Relaxed structures from a DFT study of atomic Cu adsorbed on Al-terminated θ-CuAl2(001) precovered with 5.5 Cl per nm²

They can include metastable forms and reference structures, such as a clean host or a free molecule. Learned potentials proposed many of the starting structures, and made any amorphous part.

A slab (Al64Cl8Cu25), relaxed in rev-vdW-DF2 with the first 48 atoms held:
97
Lattice="12.0884 0 0 0 12.0884 0 0 0 22.5" pbc="T T F"
Al 3.979 0.957 6
Al 10.023 0.957 6
Al 0.957 2.065 6
Al 7.001 2.065 6
Al 5.088 3.979 6
Al 11.132 3.979 6
Al 2.065 5.088 6
Al 8.11 5.088 6
Al 3.979 7.001 6
Al 10.023 7.001 6
Al 0.957 8.11 6
Al 7.001 8.11 6
Al 5.088 10.023 6
Al 11.132 10.023 6
Al 2.065 11.132 6
Al 8.11 11.132 6
Cu 0 0 7.218
Cu 6.044 0 7.218
Cu 3.022 3.022 7.218
Cu 9.066 3.022 7.218
Cu 0 6.044 7.218
Cu 6.044 6.044 7.218
Cu 3.022 9.066 7.218
Cu 9.066 9.066 7.218
Al 2.065 0.957 8.435
Al 8.11 0.957 8.435
Al 5.088 2.065 8.435
Al 11.132 2.065 8.435
Al 0.957 3.979 8.435
Al 7.001 3.979 8.435
Al 3.979 5.088 8.435
Al 10.023 5.088 8.435
Al 2.065 7.001 8.435
Al 8.11 7.001 8.435
Al 5.088 8.11 8.435
Al 11.132 8.11 8.435
Al 0.957 10.023 8.435
Al 7.001 10.023 8.435
Al 3.979 11.132 8.435
Al 10.023 11.132 8.435
Cu 0 0 9.653
Cu 6.044 0 9.653
Cu 3.022 3.022 9.653
Cu 9.066 3.022 9.653
Cu 0 6.044 9.653
Cu 6.044 6.044 9.653
Cu 3.022 9.066 9.653
Cu 9.066 9.066 9.653
Al 6.952 8.135 10.634
Al 3.922 0.881 10.676
Al 9.976 0.891 10.697
Al 2.12 5.16 10.68
Al 11.193 9.982 10.735
Al 5.096 3.91 10.839
Al 11.192 3.936 10.82
Al 8.139 5.169 10.774
Al 3.992 7.04 10.845
Al 5.032 10.054 10.763
Al 7.005 2.025 10.869
Al 0.967 2.067 10.895
Al 10.016 7.048 10.857
Al 1.005 8.089 10.897
Al 2.064 11.038 10.905
Al 8.09 11.063 10.869
Cu 3.027 2.981 12.113
Cu 9.085 3.064 12.145
Cu 5.986 5.996 12.125
Cu 12.059 6.099 12.131
Cu 9.064 9.085 12.118
Cu 0.107 12.066 12.119
Cu 6.159 12.016 12.176
Cu 3.039 9.04 12.291
Cu 6.502 9.487 12.635
Al 9.924 5.222 12.949
Al 2.298 0.743 13.037
Al 8.36 0.879 13.05
Al 11.057 1.913 13.04
Al 6.952 3.925 12.953
Al 3.747 5.204 12.971
Al 11.256 8.341 13.046
Al 4.843 1.712 13.145
Al 1.112 4.175 13.071
Al 7.696 7.38 13.215
Al 10.217 11.026 13.18
Al 4.261 10.968 13.447
Al 1.867 7.07 13.514
Al 1.058 10.164 13.519
Al 4.843 7.787 13.565
Al 7.192 10.891 14.417
Cl 5.952 2.935 14.837
Cl 0.03 3.014 14.824
Cl 8.931 6.238 14.851
Cl 1.44 10.91 15.541
Cl 1.222 7.176 15.585
Cl 5.212 11.135 15.627
Cl 4.978 7.44 15.693
Cl 8.631 10.367 15.947

A slab (Al64Cl8Cu25), relaxed in rev-vdW-DF2 with the first 48 atoms held:
97
Lattice="12.0884 0 0 0 12.0884 0 0 0 22.5" pbc="T T F"
Al 3.979 0.957 6
Al 10.023 0.957 6
Al 0.957 2.065 6
Al 7.001 2.065 6
Al 5.088 3.979 6
Al 11.132 3.979 6
Al 2.065 5.088 6
Al 8.11 5.088 6
Al 3.979 7.001 6
Al 10.023 7.001 6
Al 0.957 8.11 6
Al 7.001 8.11 6
Al 5.088 10.023 6
Al 11.132 10.023 6
Al 2.065 11.132 6
Al 8.11 11.132 6
Cu 0 0 7.218
Cu 6.044 0 7.218
Cu 3.022 3.022 7.218
Cu 9.066 3.022 7.218
Cu 0 6.044 7.218
Cu 6.044 6.044 7.218
Cu 3.022 9.066 7.218
Cu 9.066 9.066 7.218
Al 2.065 0.957 8.435
Al 8.11 0.957 8.435
Al 5.088 2.065 8.435
Al 11.132 2.065 8.435
Al 0.957 3.979 8.435
Al 7.001 3.979 8.435
Al 3.979 5.088 8.435
Al 10.023 5.088 8.435
Al 2.065 7.001 8.435
Al 8.11 7.001 8.435
Al 5.088 8.11 8.435
Al 11.132 8.11 8.435
Al 0.957 10.023 8.435
Al 7.001 10.023 8.435
Al 3.979 11.132 8.435
Al 10.023 11.132 8.435
Cu 0 0 9.653
Cu 6.044 0 9.653
Cu 3.022 3.022 9.653
Cu 9.066 3.022 9.653
Cu 0 6.044 9.653
Cu 6.044 6.044 9.653
Cu 3.022 9.066 9.653
Cu 9.066 9.066 9.653
Al 5.043 10.068 10.641
Al 9.963 0.911 10.69
Al 2.111 5.148 10.69
Al 6.967 8.144 10.689
Al 5.129 3.895 10.752
Al 11.177 3.933 10.826
Al 3.997 7.017 10.821
Al 11.215 9.981 10.752
Al 8.093 11.113 10.821
Al 4.04 0.928 10.901
Al 7.038 2.002 10.885
Al 0.961 2.061 10.876
Al 8.075 5.125 10.856
Al 9.985 7.035 10.855
Al 1.019 8.073 10.885
Al 2.094 11.07 10.901
Cu 3.037 2.948 12.108
Cu 9.046 3.068 12.122
Cu 5.983 6.035 12.141
Cu 12.042 6.064 12.122
Cu 9.074 9.127 12.142
Cu 0.075 12.074 12.109
Cu 3.077 8.939 12.292
Cu 6.172 12.033 12.292
Cu 5.838 9.276 12.721
Al 6.772 3.82 13.027
Al 3.798 5.083 12.973
Al 9.876 5.234 12.956
Al 11.291 8.338 13.026
Al 10.03 11.311 12.974
Al 2.192 0.831 13.102
Al 10.987 1.926 13.061
Al 1.094 4.122 13.06
Al 4.044 11.067 13.162
Al 7.586 7.521 13.293
Al 8.104 1.206 13.521
Al 4.951 1.932 13.507
Al 1.816 7.007 13.521
Al 1.09 10.161 13.509
Al 4.614 7.487 13.831
Al 7.625 10.499 13.835
Cl 0.023 2.999 14.821
Cl 8.853 6.258 14.812
Cl 4.268 1.691 15.555
Cl 8.087 1.853 15.589
Cl 1.169 7.024 15.589
Cl 1.335 10.846 15.556
Cl 4.926 7.299 15.934
Cl 7.81 10.186 15.938

A slab (Al64Cl8Cu25), relaxed in rev-vdW-DF2 with the first 48 atoms held:
97
Lattice="12.0884 0 0 0 12.0884 0 0 0 22.5" pbc="T T F"
Al 3.979 0.957 6
Al 10.023 0.957 6
Al 0.957 2.065 6
Al 7.001 2.065 6
Al 5.088 3.979 6
Al 11.132 3.979 6
Al 2.065 5.088 6
Al 8.11 5.088 6
Al 3.979 7.001 6
Al 10.023 7.001 6
Al 0.957 8.11 6
Al 7.001 8.11 6
Al 5.088 10.023 6
Al 11.132 10.023 6
Al 2.065 11.132 6
Al 8.11 11.132 6
Cu 0 0 7.218
Cu 6.044 0 7.218
Cu 3.022 3.022 7.218
Cu 9.066 3.022 7.218
Cu 0 6.044 7.218
Cu 6.044 6.044 7.218
Cu 3.022 9.066 7.218
Cu 9.066 9.066 7.218
Al 2.065 0.957 8.435
Al 8.11 0.957 8.435
Al 5.088 2.065 8.435
Al 11.132 2.065 8.435
Al 0.957 3.979 8.435
Al 7.001 3.979 8.435
Al 3.979 5.088 8.435
Al 10.023 5.088 8.435
Al 2.065 7.001 8.435
Al 8.11 7.001 8.435
Al 5.088 8.11 8.435
Al 11.132 8.11 8.435
Al 0.957 10.023 8.435
Al 7.001 10.023 8.435
Al 3.979 11.132 8.435
Al 10.023 11.132 8.435
Cu 0 0 9.653
Cu 6.044 0 9.653
Cu 3.022 3.022 9.653
Cu 9.066 3.022 9.653
Cu 0 6.044 9.653
Cu 6.044 6.044 9.653
Cu 3.022 9.066 9.653
Cu 9.066 9.066 9.653
Al 6.951 8.135 10.633
Al 3.921 0.881 10.676
Al 9.975 0.89 10.698
Al 2.12 5.16 10.681
Al 11.193 9.982 10.736
Al 5.096 3.91 10.839
Al 11.192 3.935 10.82
Al 8.139 5.168 10.774
Al 3.991 7.039 10.845
Al 5.031 10.054 10.764
Al 7.003 2.023 10.869
Al 0.967 2.067 10.894
Al 10.016 7.048 10.857
Al 1.005 8.088 10.897
Al 2.064 11.038 10.905
Al 8.088 11.061 10.872
Cu 3.026 2.982 12.111
Cu 9.085 3.061 12.144
Cu 5.985 5.995 12.125
Cu 12.058 6.098 12.13
Cu 9.066 9.084 12.119
Cu 0.107 12.064 12.119
Cu 6.155 12.014 12.179
Cu 3.039 9.038 12.291
Cu 6.504 9.487 12.632
Al 9.923 5.22 12.949
Al 2.296 0.746 13.034
Al 11.055 1.909 13.043
Al 6.952 3.923 12.951
Al 3.747 5.204 12.972
Al 11.258 8.34 13.046
Al 8.356 0.878 13.052
Al 4.843 1.715 13.144
Al 1.112 4.174 13.072
Al 7.696 7.379 13.213
Al 10.215 11.027 13.178
Al 4.255 10.969 13.446
Al 1.867 7.068 13.515
Al 1.058 10.162 13.518
Al 4.844 7.788 13.563
Al 7.185 10.894 14.417
Cl 5.95 2.939 14.838
Cl 0.029 3.015 14.823
Cl 8.931 6.239 14.849
Cl 1.427 10.891 15.546
Cl 1.216 7.166 15.584
Cl 5.2 11.133 15.626
Cl 4.973 7.443 15.692
Cl 8.616 10.379 15.956

A slab (Al64Cl8Cu25), relaxed in rev-vdW-DF2 with the first 48 atoms held:
97
Lattice="12.0884 0 0 0 12.0884 0 0 0 22.5" pbc="T T F"
Al 3.979 0.957 6
Al 10.023 0.957 6
Al 0.957 2.065 6
Al 7.001 2.065 6
Al 5.088 3.979 6
Al 11.132 3.979 6
Al 2.065 5.088 6
Al 8.11 5.088 6
Al 3.979 7.001 6
Al 10.023 7.001 6
Al 0.957 8.11 6
Al 7.001 8.11 6
Al 5.088 10.023 6
Al 11.132 10.023 6
Al 2.065 11.132 6
Al 8.11 11.132 6
Cu 0 0 7.218
Cu 6.044 0 7.218
Cu 3.022 3.022 7.218
Cu 9.066 3.022 7.218
Cu 0 6.044 7.218
Cu 6.044 6.044 7.218
Cu 3.022 9.066 7.218
Cu 9.066 9.066 7.218
Al 2.065 0.957 8.435
Al 8.11 0.957 8.435
Al 5.088 2.065 8.435
Al 11.132 2.065 8.435
Al 0.957 3.979 8.435
Al 7.001 3.979 8.435
Al 3.979 5.088 8.435
Al 10.023 5.088 8.435
Al 2.065 7.001 8.435
Al 8.11 7.001 8.435
Al 5.088 8.11 8.435
Al 11.132 8.11 8.435
Al 0.957 10.023 8.435
Al 7.001 10.023 8.435
Al 3.979 11.132 8.435
Al 10.023 11.132 8.435
Cu 0 0 9.653
Cu 6.044 0 9.653
Cu 3.022 3.022 9.653
Cu 9.066 3.022 9.653
Cu 0 6.044 9.653
Cu 6.044 6.044 9.653
Cu 3.022 9.066 9.653
Cu 9.066 9.066 9.653
Al 5.112 9.967 10.62
Al 9.967 0.868 10.664
Al 2.094 5.162 10.749
Al 8.185 5.186 10.693
Al 0.861 8.178 10.697
Al 3.975 0.873 10.772
Al 0.914 2.098 10.805
Al 7.032 2.081 10.842
Al 5.145 3.921 10.763
Al 3.957 7.016 10.848
Al 7.049 8.02 10.798
Al 11.126 3.992 10.868
Al 11.043 10.065 10.925
Al 2.11 11.09 10.852
Al 8.081 11.074 10.865
Al 10.034 7.143 10.954
Cu 3.024 2.989 12.146
Cu 9.094 3.127 12.097
Cu 5.979 6.021 12.075
Cu 12.002 6.058 12.134
Cu 3.023 9.027 12.137
Cu 0.086 12.053 12.115
Cu 6.18 0.052 12.196
Cu 9.081 9.174 12.424
Cu 6.605 9.651 12.512
Al 2.227 0.82 12.932
Al 3.879 5.124 12.908
Al 8.434 0.988 12.962
Al 11.046 1.918 13.011
Al 5.156 2.115 12.956
Al 0.956 4.017 12.958
Al 0.837 9.838 13.022
Al 9.815 5.33 13.052
Al 7.288 4.339 13.182
Al 1.728 7.244 13.163
Al 4.451 10.719 13.209
Al 5.051 7.973 13.312
Al 7.842 7.164 13.419
Al 11.037 7.99 13.551
Al 10.409 11.126 13.581
Al 7.745 10.879 14.125
Cl 12.066 3.006 14.83
Cl 6.15 3.144 14.849
Cl 3.2 11.892 14.834
Cl 2.905 6.092 14.878
Cl 6.402 7.433 15.287
Cl 10.674 7.311 15.599
Cl 11.086 11.139 15.655
Cl 7.19 10.995 16.176

A slab (Al64Cl8Cu24), relaxed in rev-vdW-DF2 with the first 48 atoms held:
96
Lattice="12.0884 0 0 0 12.0884 0 0 0 22.5" pbc="T T F"
Al 3.979 0.957 6
Al 10.023 0.957 6
Al 0.957 2.065 6
Al 7.001 2.065 6
Al 5.088 3.979 6
Al 11.132 3.979 6
Al 2.065 5.088 6
Al 8.11 5.088 6
Al 3.979 7.001 6
Al 10.023 7.001 6
Al 0.957 8.11 6
Al 7.001 8.11 6
Al 5.088 10.023 6
Al 11.132 10.023 6
Al 2.065 11.132 6
Al 8.11 11.132 6
Cu 0 0 7.218
Cu 6.044 0 7.218
Cu 3.022 3.022 7.218
Cu 9.066 3.022 7.218
Cu 0 6.044 7.218
Cu 6.044 6.044 7.218
Cu 3.022 9.066 7.218
Cu 9.066 9.066 7.218
Al 2.065 0.957 8.435
Al 8.11 0.957 8.435
Al 5.088 2.065 8.435
Al 11.132 2.065 8.435
Al 0.957 3.979 8.435
Al 7.001 3.979 8.435
Al 3.979 5.088 8.435
Al 10.023 5.088 8.435
Al 2.065 7.001 8.435
Al 8.11 7.001 8.435
Al 5.088 8.11 8.435
Al 11.132 8.11 8.435
Al 0.957 10.023 8.435
Al 7.001 10.023 8.435
Al 3.979 11.132 8.435
Al 10.023 11.132 8.435
Cu 0 0 9.653
Cu 6.044 0 9.653
Cu 3.022 3.022 9.653
Cu 9.066 3.022 9.653
Cu 0 6.044 9.653
Cu 6.044 6.044 9.653
Cu 3.022 9.066 9.653
Cu 9.066 9.066 9.653
Al 3.902 0.866 10.684
Al 9.989 0.915 10.699
Al 2.126 5.171 10.683
Al 8.134 5.164 10.747
Al 6.967 8.134 10.715
Al 6.963 2.064 10.835
Al 11.181 3.926 10.816
Al 10.019 7.036 10.827
Al 11.171 9.995 10.772
Al 0.937 2.051 10.898
Al 5.067 3.959 10.86
Al 4.013 7.07 10.882
Al 1.007 8.096 10.901
Al 5.089 10.006 10.941
Al 2.032 11.03 10.931
Al 8.108 11.076 10.9
Cu 2.998 3 12.11
Cu 9.065 3.074 12.123
Cu 5.995 6.048 12.121
Cu 12.041 6.08 12.118
Cu 9.061 9.064 12.079
Cu 0.034 12.037 12.147
Cu 6.119 12.004 12.143
Cu 3.059 9.043 12.293
Al 6.933 3.956 12.936
Al 9.894 5.226 12.931
Al 2.232 0.791 13.038
Al 8.251 0.884 12.976
Al 1.031 4.113 13.041
Al 3.729 5.231 13.004
Al 11.257 8.32 13.021
Al 4.84 1.746 13.12
Al 10.845 1.728 13.191
Al 7.634 7.477 13.264
Al 10.082 10.996 13.301
Al 4.149 11.059 13.419
Al 1.84 7.059 13.525
Al 4.978 7.934 13.533
Al 1.05 10.14 13.521
Al 7.055 10.1 13.599
Cl 5.958 2.933 14.822
Cl 12.031 2.961 14.813
Cl 8.915 6.252 14.82
Cl 8.727 10.507 15.29
Cl 5.239 10.737 15.384
Cl 1.124 7.137 15.577
Cl 4.768 7.209 15.581
Cl 1.387 10.856 15.558
